Relaxed structures: F-43m AlAs(110) on Fm-3m Ba2MgWO6(100)

3 cells of AlAs(110) on 2 of Ba2MgWO6(100), with [001] along [011]; the film is strained by +0.8% and −5.0% in the plane and +0.7% along its normal. The learned potential PET-MAD placed the film on the substrate, for up to three pairs of terminations. DFT then relaxed up to 6 Å on each side of the interface, with the rest of the substrate held and the rest of the film rigid, and the same atoms of each slab alone.

The interface (27 Al, 27 As, 20 Ba, 10 Mg, 60 O and 10 W atoms), relaxed in r2SCAN+rVV10:
154
Lattice="5.7104 0 0 0 11.4208 0 0 0 51.2" pbc="T T F"
O 5.702 5.709 6.709
O 5.702 11.419 6.709
Ba 2.865 0.004 6.893
Ba 0.002 2.854 6.892
O 2.856 2.852 6.921
Ba 2.865 5.715 6.893
Ba 0.002 8.564 6.892
O 2.856 8.562 6.921
Mg 0 0 8.753
O 1.496 1.495 8.846
O 4.215 1.493 8.848
O 1.496 4.214 8.845
O 4.217 4.213 8.845
Mg 0 5.711 8.753
O 1.496 7.205 8.846
O 4.215 7.203 8.848
O 1.496 9.924 8.845
O 4.217 9.924 8.845
W 2.856 2.856 8.851
W 2.856 8.567 8.851
O 2.856 2.855 10.784
O 2.856 8.566 10.784
Ba 2.857 0.002 10.879
Ba 0 2.856 10.88
Ba 2.857 5.713 10.879
Ba 0 8.567 10.88
O 0.001 5.708 10.972
O 0.001 11.418 10.972
W 0 0 12.894
O 1.365 1.365 12.894
O 4.346 1.365 12.894
Mg 2.855 2.855 12.894
O 1.365 4.346 12.894
O 4.346 4.346 12.894
W 0 5.71 12.894
O 1.365 7.075 12.894
O 4.346 7.075 12.894
Mg 2.855 8.566 12.894
O 1.365 10.056 12.894
O 4.346 10.056 12.894
O 0 0 14.824
O 0 5.71 14.824
Ba 2.855 0 14.913
Ba 0 2.855 14.913
Ba 2.855 5.71 14.913
Ba 0 8.566 14.913
O 2.855 2.855 15.002
O 2.855 8.566 15.002
Mg 0 0 16.932
O 1.49 1.49 16.932
O 4.22 1.49 16.932
W 2.855 2.855 16.932
O 1.49 4.22 16.932
O 4.22 4.22 16.932
Mg 0 5.71 16.932
O 1.49 7.201 16.932
O 4.22 7.201 16.932
W 2.855 8.566 16.932
O 1.49 9.93 16.932
O 4.22 9.93 16.932
O 2.855 2.855 18.862
O 2.855 8.566 18.862
O 0 0 19.04
Ba 2.855 0 18.951
Ba 0 2.855 18.951
O 0 5.71 19.04
Ba 2.855 5.71 18.951
Ba 0 8.566 18.951
O 1.379 4.328 20.923
O 1.379 7.093 20.924
W 5.708 0 20.994
O 1.36 1.364 20.981
O 4.335 1.373 21.01
Mg 2.845 2.865 20.958
O 4.353 4.347 21.011
W 0.035 5.711 20.982
O 4.353 7.076 21.012
Mg 2.846 8.556 20.955
O 4.335 10.046 21.009
O 1.361 10.057 20.98
O 0.151 5.709 22.851
Ba 2.925 5.711 22.938
O 0.008 11.419 22.897
Ba 2.825 0 22.962
Ba 5.71 2.881 23.021
Ba 0 8.541 23.024
O 2.7 2.915 23.195
O 2.695 8.507 23.203
O 4.042 4.223 24.868
O 4.063 7.208 24.861
O 4.282 1.411 25.014
O 1.504 1.523 24.991
O 1.509 9.901 25.006
O 4.281 10.013 25.021
W 2.991 2.633 25.084
W 2.993 8.786 25.088
Mg 0.11 0.002 25.309
Mg 4.423 5.717 26.045
O 2.519 3.329 26.715
O 2.509 8.052 26.702
As 5.616 1.835 27.96
As 0.263 5.688 28.029
As 5.61 9.534 27.964
Al 1.515 3.594 28.169
Al 1.515 7.782 28.164
Al 1.148 11.393 28.7
Al 4.506 5.687 30.03
Al 4.464 1.898 30.102
As 2.99 3.796 30.105
As 2.988 7.575 30.103
Al 4.465 9.47 30.107
As 3.002 11.394 30.209
As 0.123 1.892 32.141
Al 1.617 3.795 32.136
As 0.112 5.685 32.115
Al 1.618 7.575 32.136
As 0.125 9.479 32.144
Al 1.582 11.397 32.194
Al 4.463 1.878 34.164
As 2.987 3.783 34.164
Al 4.463 5.685 34.164
As 2.987 7.59 34.164
Al 4.463 9.492 34.164
As 2.987 11.397 34.164
As 0.132 1.879 36.182
Al 1.608 3.782 36.182
As 0.132 5.686 36.182
Al 1.608 7.589 36.182
As 0.132 9.493 36.182
Al 1.608 11.396 36.182
Al 4.463 1.878 38.201
As 2.987 3.783 38.2
Al 4.463 5.685 38.201
As 2.987 7.59 38.2
Al 4.463 9.492 38.201
As 2.987 11.397 38.2
As 0.101 1.88 40.24
Al 1.589 3.784 40.191
As 0.101 5.687 40.24
Al 1.589 7.591 40.191
As 0.101 9.494 40.24
Al 1.589 11.397 40.191
As 2.992 3.779 42.2
As 2.992 7.586 42.2
As 2.992 11.393 42.2
Al 4.481 1.875 42.335
Al 4.481 5.682 42.335
Al 4.481 9.489 42.335
Al 1.157 3.781 43.761
Al 1.157 7.588 43.761
Al 1.157 11.395 43.761
As 5.655 1.876 44.486
As 5.655 5.683 44.486
As 5.655 9.489 44.486

The strained slab of F-43m AlAs(110) alone (27 Al and 27 As atoms), relaxed in r2SCAN+rVV10:
54
Lattice="5.7104 0 0 0 11.4208 0 0 0 30.24" pbc="T T F"
As 5.647 1.88 6.806
As 5.648 5.687 6.806
As 5.647 9.494 6.806
Al 1.161 3.783 7.525
Al 1.161 7.59 7.525
Al 1.161 11.397 7.524
Al 4.473 1.88 8.964
Al 4.473 5.687 8.964
Al 4.473 9.494 8.964
As 2.985 3.784 9.093
As 2.985 7.59 9.093
As 2.985 11.397 9.092
As 0.092 1.881 11.056
Al 1.583 3.784 11.106
As 0.092 5.688 11.056
Al 1.583 7.591 11.106
As 0.092 9.495 11.056
Al 1.583 11.398 11.106
Al 4.452 1.88 13.1
As 2.975 3.784 13.1
Al 4.452 5.687 13.1
As 2.975 7.591 13.1
Al 4.452 9.494 13.1
As 2.975 11.398 13.1
As 0.12 1.881 15.118
Al 1.596 3.783 15.119
As 0.12 5.688 15.118
Al 1.596 7.59 15.119
As 0.12 9.494 15.118
Al 1.596 11.397 15.119
Al 4.452 1.88 17.137
As 2.975 3.784 17.137
Al 4.452 5.687 17.137
As 2.975 7.591 17.137
Al 4.452 9.494 17.137
As 2.975 11.398 17.137
Al 1.577 3.785 19.128
Al 1.577 7.592 19.128
Al 1.577 11.399 19.128
As 0.089 1.881 19.176
As 0.089 5.688 19.176
As 0.089 9.495 19.176
As 2.98 3.78 21.136
As 2.98 7.587 21.136
As 2.98 11.394 21.136
Al 4.469 1.877 21.271
Al 4.469 5.684 21.271
Al 4.469 9.49 21.271
Al 1.145 3.782 22.698
Al 1.145 7.589 22.698
Al 1.145 11.396 22.698
As 5.643 1.877 23.422
As 5.643 5.684 23.422
As 5.643 9.491 23.422

The interface (27 Al, 27 As, 20 Ba, 10 Mg, 60 O and 10 W atoms), relaxed in r2SCAN+rVV10:
154
Lattice="5.7104 0 0 0 11.4208 0 0 0 51.2" pbc="T T F"
O 1.333 1.329 6.764
O 4.382 1.331 6.771
Mg 2.857 2.856 6.782
O 1.334 4.377 6.77
O 4.381 4.378 6.768
O 1.333 7.04 6.764
O 4.382 7.041 6.771
Mg 2.857 8.567 6.782
O 1.334 10.087 6.77
O 4.381 10.089 6.768
W 0.002 5.709 6.945
W 0.002 11.42 6.945
Ba 2.858 0.002 8.724
Ba 0.002 2.855 8.726
Ba 2.858 5.713 8.724
Ba 0.002 8.565 8.726
O 0.004 5.709 8.775
O 0.004 11.42 8.775
O 2.855 2.853 8.867
O 2.855 8.564 8.867
O 1.493 1.492 10.808
O 4.216 1.49 10.809
W 2.855 2.855 10.802
O 1.493 4.217 10.808
O 4.219 4.215 10.807
O 1.493 7.203 10.808
O 4.216 7.2 10.809
W 2.855 8.566 10.802
O 1.493 9.927 10.808
O 4.219 9.926 10.807
Mg 5.71 -0.001 10.857
Mg 5.71 5.71 10.857
O 2.855 2.855 12.738
O 2.855 8.566 12.738
Ba 2.855 0 12.826
Ba 0 2.855 12.826
Ba 2.855 5.71 12.826
Ba 0 8.566 12.826
O 0 0 12.915
O 0 5.71 12.915
W 0 0 14.845
O 1.365 1.365 14.845
O 4.346 1.365 14.845
Mg 2.855 2.855 14.845
O 1.365 4.346 14.845
O 4.346 4.346 14.845
W 0 5.71 14.845
O 1.365 7.075 14.845
O 4.346 7.075 14.845
Mg 2.855 8.566 14.845
O 1.365 10.056 14.845
O 4.346 10.056 14.845
O 0 0 16.775
O 0 5.71 16.775
Ba 2.855 0 16.864
Ba 0 2.855 16.864
Ba 2.855 5.71 16.864
Ba 0 8.566 16.864
O 2.855 2.855 16.953
O 2.855 8.566 16.953
Mg 0 0 18.883
O 1.49 1.49 18.883
O 4.22 1.49 18.883
W 2.855 2.855 18.883
O 1.49 4.22 18.883
O 4.22 4.22 18.883
Mg 0 5.71 18.883
O 1.49 7.201 18.883
O 4.22 7.201 18.883
W 2.855 8.566 18.883
O 1.49 9.93 18.883
O 4.22 9.93 18.883
O 2.851 2.848 20.809
O 2.851 8.577 20.813
Ba 2.852 0.015 20.928
Ba 0.006 2.835 20.92
Ba 2.862 5.698 20.897
Ba 0.002 8.575 20.911
O 0.027 5.791 20.988
O 0.012 11.334 21.044
O 4.367 4.37 22.84
Mg 2.86 8.568 22.805
O 1.357 1.343 22.948
O 4.349 1.331 22.884
O 1.369 4.366 22.888
W 0.01 5.732 22.931
Mg 2.873 2.867 22.95
O 1.4 7.109 23.025
O 4.339 7.112 22.972
W 5.701 11.386 23.008
O 1.394 10.03 23.082
O 4.328 10.007 23.06
O 5.673 5.655 24.803
O 5.654 0.082 24.879
Ba 5.702 2.899 24.936
Ba 2.827 0.299 25.026
O 2.981 2.859 24.973
Ba 2.888 5.565 24.95
Ba 5.681 8.475 25.111
O 3.44 7.972 26.179
Al 2.843 7.946 27.8
As 1.287 6.024 27.901
As 1.312 9.847 27.919
As 1.323 2.179 28.009
Al 2.5 4.147 28.626
Al 2.484 0.262 28.767
As 4.238 7.906 29.931
Al 0.105 6.086 30.022
Al 0.096 9.725 30.027
Al 0.056 2.203 30.104
As 4.362 0.255 30.216
As 4.347 4.145 30.153
As 1.451 2.209 32.123
Al 2.92 4.13 32.15
As 1.44 6.035 32.099
Al 2.975 7.911 32.056
As 1.439 9.786 32.099
Al 2.903 0.279 32.176
As 4.314 0.3 34.138
Al 0.08 2.203 34.139
As 4.314 4.107 34.138
Al 0.08 6.009 34.139
As 4.314 7.914 34.138
Al 0.08 9.816 34.139
Al 2.935 0.299 36.157
As 1.459 2.203 36.157
Al 2.935 4.106 36.157
As 1.459 6.01 36.157
Al 2.935 7.913 36.157
As 1.459 9.817 36.157
As 4.314 0.3 38.175
Al 0.08 2.203 38.175
As 4.314 4.107 38.175
Al 0.08 6.009 38.175
As 4.314 7.914 38.175
Al 0.08 9.816 38.175
Al 2.916 0.301 40.166
As 1.428 2.204 40.214
Al 2.916 4.108 40.166
As 1.428 6.011 40.214
Al 2.916 7.915 40.166
As 1.428 9.818 40.214
As 4.318 0.296 42.174
As 4.318 4.103 42.174
As 4.318 7.91 42.174
Al 0.097 2.199 42.31
Al 0.097 6.006 42.31
Al 0.097 9.813 42.31
Al 2.483 0.298 43.736
Al 2.483 4.105 43.736
Al 2.483 7.912 43.736
As 1.271 2.2 44.46
As 1.271 6.007 44.46
As 1.271 9.814 44.46

The interface (27 Al, 27 As, 20 Ba, 10 Mg, 60 O and 10 W atoms), relaxed in r2SCAN+rVV10:
154
Lattice="5.7104 0 0 0 11.4208 0 0 0 51.84" pbc="T T F"
O 2.858 2.857 6.707
O 2.858 8.568 6.707
Ba 5.708 2.857 6.841
Ba 5.708 8.568 6.841
W 2.856 2.855 8.532
W 2.856 8.565 8.532
O 1.432 1.504 8.597
O 4.282 1.503 8.598
O 1.432 4.206 8.599
O 4.281 4.206 8.598
O 1.432 7.214 8.597
O 4.282 7.213 8.598
O 1.432 9.916 8.599
O 4.281 9.917 8.598
Mg 0.001 0.001 8.826
Mg 0.001 5.711 8.826
O 2.857 2.855 10.521
O 2.857 8.565 10.521
Ba 2.855 0.001 10.596
Ba 2.855 5.711 10.596
Ba 0 2.856 10.683
Ba 0 8.567 10.683
O 0 5.708 10.786
O 0 11.418 10.786
W 0 0 12.701
O 1.365 1.365 12.701
O 4.346 1.365 12.701
Mg 2.855 2.855 12.701
O 1.365 4.346 12.701
O 4.346 4.346 12.701
W 0 5.71 12.701
O 1.365 7.075 12.701
O 4.346 7.075 12.701
Mg 2.855 8.566 12.701
O 1.365 10.056 12.701
O 4.346 10.056 12.701
O 0 0 14.631
O 0 5.71 14.631
Ba 2.855 0 14.72
Ba 0 2.855 14.72
Ba 2.855 5.71 14.72
Ba 0 8.566 14.72
O 2.855 2.855 14.809
O 2.855 8.566 14.809
Mg 0 0 16.739
O 1.49 1.49 16.739
O 4.22 1.49 16.739
W 2.855 2.855 16.739
O 1.49 4.22 16.739
O 4.22 4.22 16.739
Mg 0 5.71 16.739
O 1.49 7.201 16.739
O 4.22 7.201 16.739
W 2.855 8.566 16.739
O 1.49 9.93 16.739
O 4.22 9.93 16.739
O 2.855 2.855 18.669
O 2.855 8.566 18.669
O 0 0 18.847
Ba 2.855 0 18.758
Ba 0 2.855 18.758
O 0 5.71 18.847
Ba 2.855 5.71 18.758
Ba 0 8.566 18.758
W 0 0 20.777
O 1.365 1.365 20.777
O 4.346 1.365 20.777
Mg 2.855 2.855 20.777
O 1.365 4.346 20.777
O 4.346 4.346 20.777
W 0 5.71 20.777
O 1.365 7.075 20.777
O 4.346 7.075 20.777
Mg 2.855 8.566 20.777
O 1.365 10.056 20.777
O 4.346 10.056 20.777
O 0.006 0 22.733
O 0.019 5.71 22.672
Ba 5.702 2.846 22.789
Ba 2.854 5.71 22.841
Ba 5.702 8.574 22.789
Ba 2.856 0 22.924
O 2.83 2.815 22.946
O 2.831 8.605 22.947
Mg 5.709 5.71 24.622
O 4.244 4.235 24.696
O 4.244 7.185 24.695
Mg 5.71 0 24.772
O 1.446 4.22 24.786
O 1.446 7.2 24.786
O 4.227 1.543 24.915
W 2.839 2.898 24.865
W 2.839 8.522 24.865
O 4.227 9.877 24.916
O 1.468 1.555 24.955
O 1.469 9.865 24.955
Ba 5.619 3.085 26.657
Ba 5.619 8.336 26.657
O 2.989 3.209 26.83
O 2.989 8.21 26.83
As 1.23 5.708 28.401
Al 2.612 3.691 28.53
Al 2.612 7.725 28.53
As 1.286 1.742 28.961
As 1.286 9.673 28.963
Al 2.658 11.418 29.55
As 4.162 3.844 30.553
Al 0.032 5.708 30.555
As 4.162 7.57 30.554
Al 5.687 2.004 30.919
Al 5.686 9.41 30.92
As 4.384 11.418 31.105
Al 2.88 3.868 32.716
As 1.303 5.707 32.708
Al 2.88 7.546 32.716
As 1.393 1.974 32.877
As 1.393 9.44 32.878
Al 2.757 11.418 32.904
Al 5.687 1.9 34.821
As 4.211 3.804 34.82
Al 5.687 5.707 34.821
As 4.211 7.611 34.82
Al 5.687 9.514 34.821
As 4.211 11.418 34.82
As 1.356 1.901 36.839
Al 2.832 3.803 36.839
As 1.356 5.707 36.839
Al 2.832 7.61 36.839
As 1.356 9.514 36.839
Al 2.832 11.417 36.839
Al 5.687 1.9 38.857
As 4.211 3.804 38.857
Al 5.687 5.707 38.857
As 4.211 7.611 38.857
Al 5.687 9.514 38.857
As 4.211 11.418 38.857
Al 2.813 3.805 40.848
Al 2.813 7.612 40.848
Al 2.813 11.419 40.848
As 1.325 1.902 40.896
As 1.325 5.708 40.896
As 1.325 9.515 40.896
As 4.215 3.8 42.856
As 4.215 7.607 42.856
As 4.215 11.414 42.856
Al 5.705 1.897 42.992
Al 5.705 5.704 42.992
Al 5.705 9.511 42.992
Al 2.38 3.802 44.418
Al 2.38 7.609 44.418
Al 2.38 11.416 44.418
As 1.168 1.897 45.142
As 1.168 5.704 45.142
As 1.168 9.511 45.142
